Relaxed structures: Pm-3m RbAu(110) on P42/mnm MgF2(100)

5 cells of RbAu(110) on 8 of MgF2(100), with [1-12] along [02-1]; the film is strained by +0.5% and −4.5% in the plane and +1.9% along its normal. The learned potential PET-MAD placed the film on the substrate, for up to three pairs of terminations. DFT then relaxed up to 6 Å on each side of the interface, with the rest of the substrate held and the rest of the film rigid, and the same atoms of each slab alone.

The interface (40 Au, 128 F, 64 Mg and 40 Rb atoms), relaxed in r2SCAN+rVV10:
272
Lattice="3.0267 9.1727 0 -12.1067 0 0 0 0 56" pbc="T T F"
F -9.081 1.638 7.343
F -6.054 1.638 7.343
F -3.028 1.638 7.343
F -0.001 1.638 7.343
F -9.081 6.224 7.343
F -6.054 6.224 7.343
F -3.028 6.224 7.343
F -0.001 6.224 7.343
Mg -10.594 2.237 8.326
Mg -7.567 2.237 8.326
Mg -4.541 2.237 8.326
Mg -1.514 2.237 8.326
Mg -7.567 6.823 8.326
Mg -4.541 6.823 8.326
Mg -1.514 6.823 8.326
Mg 1.513 6.823 8.326
F -9.08 3.308 9.172
F -6.054 3.308 9.172
F -3.027 3.308 9.172
F 0 3.308 9.172
F -9.08 7.894 9.172
F -6.054 7.894 9.172
F -3.027 7.894 9.172
F 0 7.894 9.172
F -10.594 0.953 9.785
F -7.567 0.953 9.785
F -4.541 0.953 9.785
F -1.514 0.953 9.785
F -7.567 5.539 9.785
F -4.541 5.539 9.785
F -1.514 5.539 9.785
F 1.513 5.539 9.785
Mg -9.081 0.003 10.663
Mg -6.054 0.003 10.663
Mg -3.027 0.003 10.663
Mg -0.001 0.003 10.663
Mg -9.081 4.589 10.663
Mg -6.054 4.589 10.663
Mg -3.027 4.589 10.663
Mg -0.001 4.589 10.663
F -10.594 3.659 11.552
F -7.567 3.659 11.552
F -4.54 3.659 11.552
F -1.514 3.659 11.552
F -7.567 8.246 11.552
F -4.54 8.246 11.552
F -1.514 8.246 11.552
F 1.513 8.246 11.552
F -9.08 1.375 12.073
F -6.053 1.375 12.073
F -3.027 1.375 12.073
F 0 1.375 12.073
F -9.08 5.961 12.073
F -6.053 5.961 12.073
F -3.027 5.961 12.073
F 0 5.961 12.073
Mg -10.593 2.293 12.973
Mg -7.567 2.293 12.973
Mg -4.54 2.293 12.973
Mg -1.513 2.293 12.973
Mg -7.567 6.88 12.973
Mg -4.54 6.88 12.973
Mg -1.513 6.88 12.973
Mg 1.513 6.88 12.973
F -9.08 3.198 13.878
F -6.053 3.198 13.878
F -3.027 3.198 13.878
F 0 3.198 13.878
F -9.08 7.784 13.878
F -6.053 7.784 13.878
F -3.027 7.784 13.878
F 0 7.784 13.878
F -10.593 0.905 14.361
F -7.567 0.905 14.361
F -4.54 0.905 14.361
F -1.513 0.905 14.361
F -7.567 5.491 14.361
F -4.54 5.491 14.361
F -1.513 5.491 14.361
F 1.513 5.491 14.361
Mg -9.08 0 15.266
Mg -6.053 0 15.266
Mg -3.027 0 15.266
Mg 0 0 15.266
Mg -9.08 4.586 15.266
Mg -6.053 4.586 15.266
Mg -3.027 4.586 15.266
Mg 0 4.586 15.266
F -10.593 3.682 16.171
F -7.567 3.682 16.171
F -4.54 3.682 16.171
F -1.513 3.682 16.171
F -7.567 8.268 16.171
F -4.54 8.268 16.171
F -1.513 8.268 16.171
F 1.513 8.268 16.171
F -9.08 1.388 16.655
F -6.053 1.388 16.655
F -3.027 1.388 16.655
F 0 1.388 16.655
F -9.08 5.975 16.655
F -6.053 5.975 16.655
F -3.027 5.975 16.655
F 0 5.975 16.655
Mg -10.593 2.293 17.559
Mg -7.567 2.293 17.559
Mg -4.54 2.293 17.559
Mg -1.513 2.293 17.559
Mg -7.567 6.88 17.559
Mg -4.54 6.88 17.559
Mg -1.513 6.88 17.559
Mg 1.513 6.88 17.559
F -9.08 3.198 18.464
F -6.053 3.198 18.464
F -3.027 3.198 18.464
F 0 3.198 18.464
F -9.08 7.784 18.464
F -6.053 7.784 18.464
F -3.027 7.784 18.464
F 0 7.784 18.464
F -10.593 0.905 18.948
F -7.567 0.905 18.948
F -4.54 0.905 18.948
F -1.513 0.905 18.948
F -7.567 5.491 18.948
F -4.54 5.491 18.948
F -1.513 5.491 18.948
F 1.513 5.491 18.948
Mg -9.08 0 19.853
Mg -6.053 0 19.853
Mg -3.027 0 19.853
Mg 0 0 19.853
Mg -9.08 4.586 19.853
Mg -6.053 4.586 19.853
Mg -3.027 4.586 19.853
Mg 0 4.586 19.853
F -10.588 3.667 20.742
F -7.571 3.676 20.745
F -4.525 3.659 20.734
F -1.528 3.663 20.747
F -1.518 8.248 20.747
F -7.565 8.244 20.759
F 1.512 8.247 20.767
F -4.539 8.251 20.762
F -3.026 1.349 21.298
F -9.071 1.375 21.29
F -6.066 1.373 21.269
F -0.001 1.371 21.261
F -6.043 5.944 21.303
F 0.003 5.936 21.299
F -9.083 5.955 21.286
F -3.037 5.959 21.282
Mg -4.537 2.299 22.142
Mg -10.576 2.321 22.174
Mg -7.582 2.349 22.187
Mg -1.513 2.285 22.158
Mg -7.572 6.869 22.191
Mg -4.54 6.898 22.193
Mg -1.525 6.876 22.156
Mg 1.52 6.87 22.204
F -6.015 3.277 22.947
F -0.02 3.257 22.953
F -0.033 7.847 23.013
F -3.021 3.233 23.09
F -9.087 3.277 23.103
F -9.073 7.821 23.081
F -6.065 7.849 23.055
F -3.012 7.837 23.08
F -10.661 0.989 23.594
F -7.547 1.036 23.642
F -4.592 1.019 23.635
F -1.504 1.036 23.694
F -7.529 5.598 23.69
F -4.492 5.607 23.679
F -1.511 5.617 23.665
F 1.51 5.608 23.711
Mg -3.068 0.008 24.399
Mg -9.101 0.066 24.419
Mg -6.029 4.525 24.385
Mg 0.045 4.507 24.366
Mg -3.078 9.13 24.534
Mg -2.996 4.533 24.587
Mg 2.978 9.047 24.58
Mg -9.023 4.572 24.821
F -7.395 3.653 25.347
F -10.677 3.669 25.375
F 1.36 8.375 25.361
F -4.634 8.473 25.418
F -4.571 3.89 25.464
F -1.395 3.97 25.475
F -1.502 8.68 25.573
F -7.521 8.772 25.578
Au -8.987 6.178 27.026
Rb -0.104 6.459 27.473
Rb 0.844 2.579 27.865
Rb -6.294 7.967 27.878
Rb -5.895 4.3 27.975
Rb -4.42 0.685 28.188
Au -7.786 1.648 28.207
Au -3.208 6.603 28.28
Au -2.403 3.75 28.438
Au 2.488 8.674 28.379
Au -0.237 4.545 30.498
Au -10.83 0.312 30.63
Au -1.184 7.493 30.652
Rb -1.99 1.463 30.932
Au -5.584 2.393 30.9
Rb -8.916 3.288 30.941
Au -6.741 6.133 30.872
Rb -4.394 8.751 30.946
Rb 2.123 6.904 31.034
Rb -3.519 5.062 31.155
Rb -4.761 0.55 33.819
Au -8.09 1.467 33.819
Rb 0.688 2.385 33.819
Au -2.642 3.302 33.819
Rb -5.971 4.219 33.819
Au -9.3 5.136 33.819
Rb -0.523 6.054 33.819
Au -3.852 6.971 33.819
Rb -7.182 7.888 33.819
Au 1.595 8.806 33.819
Au -10.814 0.55 36.734
Rb -2.037 1.467 36.734
Au -5.366 2.385 36.734
Rb -8.695 3.302 36.734
Au 0.082 4.219 36.734
Rb -3.247 5.136 36.734
Au -6.576 6.054 36.734
Rb 2.201 6.971 36.734
Au -1.129 7.888 36.734
Rb -4.458 8.806 36.734
Rb -4.761 0.55 39.649
Au -8.09 1.467 39.649
Rb 0.688 2.385 39.649
Au -2.642 3.302 39.649
Rb -5.971 4.219 39.649
Au -9.3 5.136 39.649
Rb -0.523 6.054 39.649
Au -3.852 6.971 39.649
Rb -7.182 7.888 39.649
Au 1.595 8.806 39.649
Au -10.814 0.55 42.564
Rb -2.037 1.467 42.564
Au -5.366 2.385 42.564
Rb -8.695 3.302 42.564
Au 0.082 4.219 42.564
Rb -3.247 5.136 42.564
Au -6.576 6.054 42.564
Rb 2.201 6.971 42.564
Au -1.129 7.888 42.564
Rb -4.458 8.806 42.564
Rb -4.755 0.551 45.419
Rb 0.693 2.386 45.419
Rb -5.965 4.22 45.419
Rb -0.517 6.055 45.419
Rb -7.176 7.889 45.419
Au -8.084 1.471 45.483
Au -2.636 3.305 45.483
Au -9.295 5.14 45.483
Au -3.847 6.974 45.483
Au 1.601 8.809 45.483
Au -10.812 0.553 48.236
Au -5.364 2.388 48.236
Au 0.084 4.222 48.236
Au -6.575 6.057 48.236
Au -1.127 7.891 48.236
Rb -2.031 1.469 48.381
Rb -8.689 3.304 48.381
Rb -3.241 5.138 48.381
Rb 2.207 6.973 48.381
Rb -4.452 8.807 48.381

The strained slab of Pm-3m RbAu(110) alone (40 Au and 40 Rb atoms), relaxed in r2SCAN+rVV10:
80
Lattice="3.0267 9.1727 0 -12.1067 0 0 0 0 34.56" pbc="T T F"
Rb -0.043 6.201 7.005
Rb -6.507 8.114 7.078
Rb -5.773 4.4 7.298
Rb -4.341 0.658 7.38
Rb -11.242 2.495 7.473
Au -7.644 1.693 7.738
Au -2.372 3.797 7.693
Au -8.887 5.676 7.695
Au -3.262 6.848 7.651
Au 2.252 8.668 7.657
Au -10.901 0.225 10.025
Au -0.365 4.457 10.013
Au -6.946 6.293 10
Au -1.337 7.539 9.963
Au -5.658 2.325 10.071
Rb -2.103 1.455 10.258
Rb -8.953 3.365 10.32
Rb -4.513 8.739 10.331
Rb -3.682 5.078 10.452
Rb 1.912 6.944 10.464
Rb -4.935 0.549 13.178
Au -8.264 1.466 13.178
Rb 0.513 2.384 13.178
Au -2.816 3.301 13.178
Rb -6.146 4.218 13.178
Au -9.475 5.135 13.178
Rb -0.698 6.053 13.178
Au -4.027 6.97 13.178
Rb -7.356 7.887 13.178
Au 1.421 8.804 13.178
Au -10.988 0.549 16.093
Rb -2.211 1.466 16.093
Au -5.54 2.384 16.093
Rb -8.869 3.301 16.093
Au -0.092 4.218 16.093
Rb -3.421 5.135 16.093
Au -6.751 6.053 16.093
Rb 2.026 6.97 16.093
Au -1.303 7.887 16.093
Rb -4.632 8.804 16.093
Rb -4.935 0.549 19.008
Au -8.264 1.466 19.008
Rb 0.513 2.384 19.008
Au -2.816 3.301 19.008
Rb -6.146 4.218 19.008
Au -9.475 5.135 19.008
Rb -0.698 6.053 19.008
Au -4.027 6.97 19.008
Rb -7.356 7.887 19.008
Au 1.421 8.804 19.008
Au -10.988 0.549 21.923
Rb -2.211 1.466 21.923
Au -5.54 2.384 21.923
Rb -8.869 3.301 21.923
Au -0.092 4.218 21.923
Rb -3.421 5.135 21.923
Au -6.751 6.053 21.923
Rb 2.026 6.97 21.923
Au -1.303 7.887 21.923
Rb -4.632 8.804 21.923
Rb -4.929 0.55 24.779
Au -8.258 1.47 24.843
Rb 0.519 2.385 24.779
Au -2.81 3.304 24.843
Rb -6.14 4.219 24.779
Au -9.469 5.139 24.843
Rb -0.692 6.054 24.779
Au -4.021 6.973 24.843
Rb -7.35 7.888 24.779
Au 1.427 8.808 24.843
Au -10.987 0.552 27.596
Au -5.539 2.386 27.596
Au -0.091 4.221 27.596
Au -6.749 6.055 27.596
Au -1.301 7.89 27.596
Rb -2.205 1.468 27.74
Rb -8.864 3.303 27.74
Rb -3.416 5.137 27.74
Rb 2.032 6.972 27.74
Rb -4.626 8.806 27.74
